Relaxed structures from a DFT study of a free-standing (011) film of 8 cation layers cut from polar orthorhombic (Pca21) ZrO2; polar axis c, 1×2 cell, with 1 × (F⁻ added on the positive face and O replaced by F on the negative face) per 76 Å² cell

They can include metastable forms, forms that only their symmetry keeps from distorting, and reference structures, such as a clean host or a free molecule. Many lattices were held, and may come from another functional. Learned potentials proposed many of the starting structures, and made any amorphous part.

A film (2 F, 63 O and 32 Zr atoms), relaxed in r2SCAN+rVV10:
97
Lattice="5.2732 0 0 0 14.3499 0 0 0 30.4" pbc="T T F"
F 0.086 14.031 6.993
O 4.614 5.253 8.284
O 1.513 1.89 8.698
Zr 0.287 0.2 8.824
O 4.273 1.877 8.813
O 4.147 8.607 8.814
O 1.393 8.741 8.856
Zr 0.212 3.644 9.072
Zr 0.143 6.956 9.08
O 3.677 11.493 9.143
O 1.633 5.25 9.153
O 0.947 12.392 9.166
Zr 0.127 10.404 9.284
Zr 2.875 1.77 10.289
O 4.103 14.172 10.334
Zr 2.817 8.685 10.395
Zr 2.57 12.442 10.437
O 1.514 0.128 10.607
O 4.03 6.756 10.617
O 4.135 3.666 10.66
O 1.481 3.327 10.908
O 1.331 7.159 10.88
O 1.705 10.467 10.89
Zr 2.455 5.283 10.977
O 4.512 9.843 11.017
O 3.908 12.29 12.191
Zr 5.205 14.188 12.191
O 3.578 1.527 12.322
O 1.272 12.563 12.399
Zr 5.255 3.456 12.557
O 3.712 5.176 12.647
O 1.051 5.29 12.575
Zr 5.037 7.05 12.571
O 3.272 8.213 12.603
Zr 0.204 10.708 12.596
O 0.825 1.543 12.881
O 0.71 8.739 13.136
Zr 2.835 12.394 14.027
O 4.526 13.814 14.136
Zr 2.568 1.713 14.168
O 4.124 10.521 14.161
O 4.139 3.331 14.262
O 1.495 3.503 14.316
O 1.53 10.777 14.3
Zr 2.711 5.23 14.439
Zr 2.496 8.863 14.359
O 4.443 6.641 14.541
O 1.913 14.111 14.6
O 1.804 6.964 14.838
O 3.836 1.503 15.867
Zr 0.159 14.235 15.922
O 3.442 12.073 16.007
O 1.219 1.681 16.081
Zr 5.208 3.348 16.079
O 3.725 8.799 16.137
Zr 5.07 10.62 16.098
O 1.092 9 16.246
O 3.49 4.712 16.274
Zr 0.11 7.148 16.292
O 0.819 12.342 16.45
O 0.848 5.11 16.462
O 4.133 14.071 17.585
Zr 2.785 1.573 17.681
Zr 2.553 12.359 17.794
Zr 2.453 5.211 17.924
O 1.626 7.075 17.879
O 4.542 2.822 17.975
O 4.196 6.967 17.996
Zr 2.699 8.847 17.998
O 4.275 10.569 18.011
O 1.487 14.249 17.969
O 1.84 3.219 18.299
O 1.699 10.604 18.354
Zr 5.124 14.093 19.348
O 3.681 4.987 19.614
O 3.543 12.697 19.632
O 3.486 1.193 19.696
O 0.982 5.158 19.668
O 0.948 8.611 19.848
Zr 5.162 3.299 19.93
O 3.663 8.79 19.897
Zr 5.037 6.921 19.977
Zr 0.001 10.492 19.965
O 0.904 12.507 20.018
O 0.733 1.336 20.271
Zr 2.429 5.084 21.23
Zr 2.459 1.622 21.342
Zr 2.577 12.209 21.349
O 3.801 3.232 21.476
O 3.75 6.742 21.507
Zr 2.37 8.49 21.535
O 1.53 10.44 21.463
O 4.129 11.01 21.53
O 1.287 3.415 21.57
O 1.231 6.759 21.602
O 2.613 14.131 22.117
F 2.711 8.746 23.407

A film (2 F, 63 O and 32 Zr atoms), relaxed in r2SCAN+rVV10:
97
Lattice="5.2732 0 0 0 14.3499 0 0 0 30.3" pbc="T T F"
F 5.266 13.983 6.99
O 4.115 1.798 8.739
O 4.107 8.761 8.701
Zr 0.183 0.145 8.833
O 1.396 1.819 8.787
O 1.376 8.886 8.806
O 1.078 5.34 8.964
O 3.792 4.76 9.117
Zr 0.21 7.233 9.067
O 0.933 12.438 9.144
O 3.616 11.55 9.188
Zr 0.094 3.434 9.255
Zr 0.073 10.562 9.252
O 4.038 14.145 10.347
Zr 2.832 1.648 10.368
Zr 2.846 8.85 10.376
O 4.109 7.01 10.538
Zr 2.518 12.534 10.542
Zr 2.588 5.351 10.555
O 1.411 0.097 10.654
O 1.443 7.235 10.721
O 1.663 3.453 10.835
O 1.691 10.539 10.914
O 4.427 2.92 10.971
O 4.543 9.889 10.995
O 3.903 12.307 12.211
O 3.827 5.164 12.299
Zr 5.132 14.249 12.344
O 1.28 12.598 12.436
O 3.345 1.057 12.494
O 1.213 5.428 12.535
Zr 5.09 7.081 12.455
Zr 0.165 3.616 12.62
O 3.276 8.219 12.571
Zr 0.196 10.792 12.601
O 0.758 1.617 12.955
O 0.709 8.759 13.082
O 4.075 3.365 14.135
O 4.069 10.523 14.112
Zr 2.84 12.473 14.086
Zr 2.774 5.261 14.161
Zr 2.511 1.699 14.265
O 1.47 3.602 14.345
Zr 2.47 8.906 14.28
O 1.481 10.809 14.304
O 4.615 13.671 14.287
O 4.529 6.505 14.376
O 1.908 14.129 14.71
O 1.869 6.939 14.857
O 3.855 1.502 15.896
Zr 5.126 3.377 16.018
O 3.791 8.709 15.957
Zr 5.045 10.611 16.001
O 3.392 12.022 16.049
O 3.354 4.748 16.137
O 1.226 1.79 16.164
Zr 0.121 7.118 16.151
O 1.135 8.98 16.157
Zr 0.228 14.244 16.196
O 0.764 12.231 16.549
O 0.698 5.15 16.577
O 1.867 14.143 17.671
Zr 2.848 1.573 17.774
Zr 2.417 5.252 17.825
O 4.028 6.945 17.831
Zr 2.719 8.77 17.77
Zr 2.476 12.196 17.849
O 4.533 2.961 17.9
O 4.215 10.424 17.897
O 4.443 14.264 17.915
O 1.407 7.137 18
O 1.864 3.388 18.391
O 1.615 10.326 18.444
O 3.813 4.985 19.465
O 3.625 12.357 19.611
O 3.62 1.462 19.746
Zr 4.903 6.912 19.729
O 3.667 8.727 19.687
O 0.959 12.404 19.653
O 0.972 1.406 19.766
Zr 0.068 3.314 19.795
Zr 5.156 10.44 19.89
O 1.063 5.333 20.011
Zr 4.995 14.087 19.989
O 0.843 8.441 20.398
Zr 2.776 4.842 21.193
Zr 2.391 12.358 21.21
Zr 2.373 1.384 21.281
O 3.563 6.753 21.364
O 1.488 3.22 21.528
O 4.067 3.375 21.476
Zr 2.532 8.977 21.482
O 3.802 10.608 21.491
O 1.276 10.661 21.509
O 1.205 14.05 21.617
O 3.72 14.037 21.606
F 2.331 8.401 23.31

A film (2 F, 63 O and 32 Zr atoms), relaxed in r2SCAN+rVV10:
97
Lattice="5.2732 0 0 0 14.3499 0 0 0 29.1" pbc="T T F"
F 0.03 13.979 6.996
O 4.118 8.761 8.746
Zr 0.188 0.147 8.84
O 1.404 1.815 8.803
O 4.123 1.79 8.755
O 1.389 8.891 8.852
O 1.067 5.339 9.019
Zr 0.224 7.239 9.118
O 3.777 4.706 9.193
O 3.62 11.551 9.219
O 0.935 12.437 9.174
Zr 0.101 3.426 9.298
Zr 0.08 10.56 9.289
Zr 2.834 1.65 10.384
Zr 2.859 8.849 10.427
O 4.034 14.137 10.356
Zr 2.584 5.352 10.624
O 4.118 6.999 10.579
Zr 2.519 12.527 10.569
O 1.399 0.099 10.676
O 1.453 7.243 10.77
O 1.679 3.432 10.878
O 4.464 2.853 11.015
O 4.554 9.898 11.032
O 1.703 10.545 10.957
O 3.901 12.307 12.24
O 3.841 5.14 12.337
Zr 5.119 14.241 12.311
O 3.329 1.026 12.515
Zr 5.107 7.074 12.511
O 1.283 12.613 12.493
O 1.228 5.417 12.555
O 3.3 8.225 12.607
Zr 0.199 10.79 12.646
Zr 0.173 3.603 12.666
O 0.746 1.567 13.025
O 0.722 8.762 13.124
Zr 2.839 12.431 14.135
O 4.102 3.348 14.172
Zr 2.796 5.244 14.221
O 4.091 10.55 14.154
Zr 2.517 1.711 14.273
Zr 2.5 8.914 14.328
O 4.602 13.654 14.301
O 1.493 3.591 14.35
O 4.56 6.471 14.415
O 1.481 10.819 14.352
O 1.945 14.098 14.84
O 1.914 6.939 14.878
O 3.84 1.54 15.911
O 3.842 8.742 15.953
O 1.21 1.789 16.125
Zr 5.117 3.409 16.124
Zr 5.103 10.61 16.091
O 3.348 11.875 16.145
Zr 0.151 14.312 16.073
O 3.345 4.644 16.189
Zr 0.15 7.157 16.191
O 1.204 9.01 16.177
O 0.713 5.151 16.618
O 0.714 12.336 16.618
O 4.059 14.083 17.67
Zr 2.772 1.661 17.766
O 4.058 6.924 17.753
Zr 2.774 8.832 17.802
Zr 2.451 5.321 17.897
Zr 2.456 12.473 17.866
O 1.406 0.008 17.958
O 4.547 2.819 18.029
O 1.437 7.19 17.963
O 4.521 10.117 18.026
O 1.855 3.324 18.409
O 1.876 10.54 18.443
O 3.819 5.05 19.451
O 3.8 12.352 19.513
Zr 5.102 14.168 19.493
O 3.356 1.026 19.725
Zr 5.067 6.939 19.716
O 1.241 5.383 19.776
O 3.359 8.299 19.756
O 1.183 12.578 19.786
Zr 0.042 10.719 19.924
Zr 0.086 3.534 19.95
O 0.719 1.503 20.222
O 0.704 8.743 20.213
Zr 2.753 5.235 21.298
Zr 2.679 12.376 21.287
Zr 2.429 1.701 21.356
O 3.913 3.236 21.37
Zr 2.382 8.893 21.369
O 3.88 10.523 21.384
O 4.525 6.254 21.463
F 4.647 13.493 21.485
O 1.444 3.554 21.594
O 1.401 10.792 21.617
O 2.102 7.055 22.05
O 2.247 14.182 22.104

A film (2 F, 63 O and 32 Zr atoms), relaxed in r2SCAN+rVV10:
97
Lattice="5.2732 0 0 0 14.3499 0 0 0 30.6" pbc="T T F"
F 1.249 6.92 7.005
O 2.453 1.523 8.783
O 5.256 1.5 8.849
O 2.454 5.012 8.779
O 2.455 8.831 8.778
O 2.452 12.318 8.783
O 5.256 12.345 8.849
O 5.257 5.038 8.875
Zr 1.282 6.917 8.917
O 5.258 8.801 8.878
Zr 1.308 3.33 9.175
Zr 1.308 10.51 9.174
Zr 1.293 14.097 9.173
Zr 3.865 1.536 10.296
Zr 3.85 5.131 10.272
Zr 3.849 8.708 10.271
Zr 3.863 12.308 10.294
O 2.748 6.92 10.451
O 2.719 3.301 10.648
O 2.715 14.097 10.626
O 5.27 6.917 10.696
O 2.714 10.541 10.651
O 5.272 3.28 10.763
O 5.266 10.563 10.759
O 0 14.099 10.759
O 4.243 1.52 12.503
O 4.244 5.121 12.486
O 4.243 8.713 12.48
O 4.243 12.334 12.499
O 1.512 1.539 12.636
O 1.517 5.128 12.597
O 1.514 8.709 12.593
O 1.507 12.308 12.631
Zr 0.459 6.916 12.704
Zr 0.476 3.333 12.779
Zr 0.479 10.506 12.768
Zr 0.475 14.101 12.793
Zr 3.006 1.544 14.093
Zr 2.998 5.134 14.077
Zr 2.997 8.703 14.069
Zr 3.003 12.302 14.08
O 1.948 6.919 14.348
O 1.965 10.501 14.349
O 1.965 3.342 14.355
O 4.518 3.315 14.448
O 4.508 6.916 14.421
O 4.515 10.522 14.426
O 1.97 14.098 14.367
O 4.529 14.111 14.458
O 3.567 1.515 16.225
O 3.558 5.089 16.21
O 3.567 8.751 16.191
O 3.584 12.333 16.193
O 0.844 1.542 16.307
O 0.821 5.112 16.304
O 0.834 8.725 16.289
O 0.844 12.311 16.268
Zr 5.074 6.921 16.418
Zr 5.069 10.509 16.431
Zr 5.078 14.107 16.446
Zr 5.054 3.326 16.463
Zr 2.318 12.292 17.735
Zr 2.316 1.561 17.804
Zr 2.31 5.13 17.779
Zr 2.325 8.716 17.765
O 1.311 6.927 17.99
O 1.292 10.53 18.029
O 1.289 14.09 18.046
O 1.283 3.32 18.059
O 3.845 6.936 18.103
O 3.872 3.25 18.188
O 3.888 10.574 18.15
O 3.829 14.098 18.201
O 2.877 5.108 19.849
O 2.885 8.763 19.847
O 0.135 5.154 19.93
O 0.153 8.701 19.929
O 2.769 12.192 19.858
O 2.772 1.602 19.964
Zr 4.272 6.918 20.177
Zr 4.295 10.481 20.232
Zr 3.948 14.134 20.203
Zr 4.244 3.337 20.277
O 5.251 12.529 20.542
O 5.253 1.3 20.622
Zr 1.562 5.209 21.381
Zr 1.578 8.646 21.383
Zr 1.708 12.086 21.514
O 2.898 6.936 21.69
Zr 1.618 1.812 21.768
O 0.415 3.512 21.796
O 2.913 3.455 21.82
O 0.414 6.939 21.774
O 0.471 10.379 21.795
O 2.966 10.46 21.796
O 2.514 13.991 21.753
F 1.279 1.28 23.595
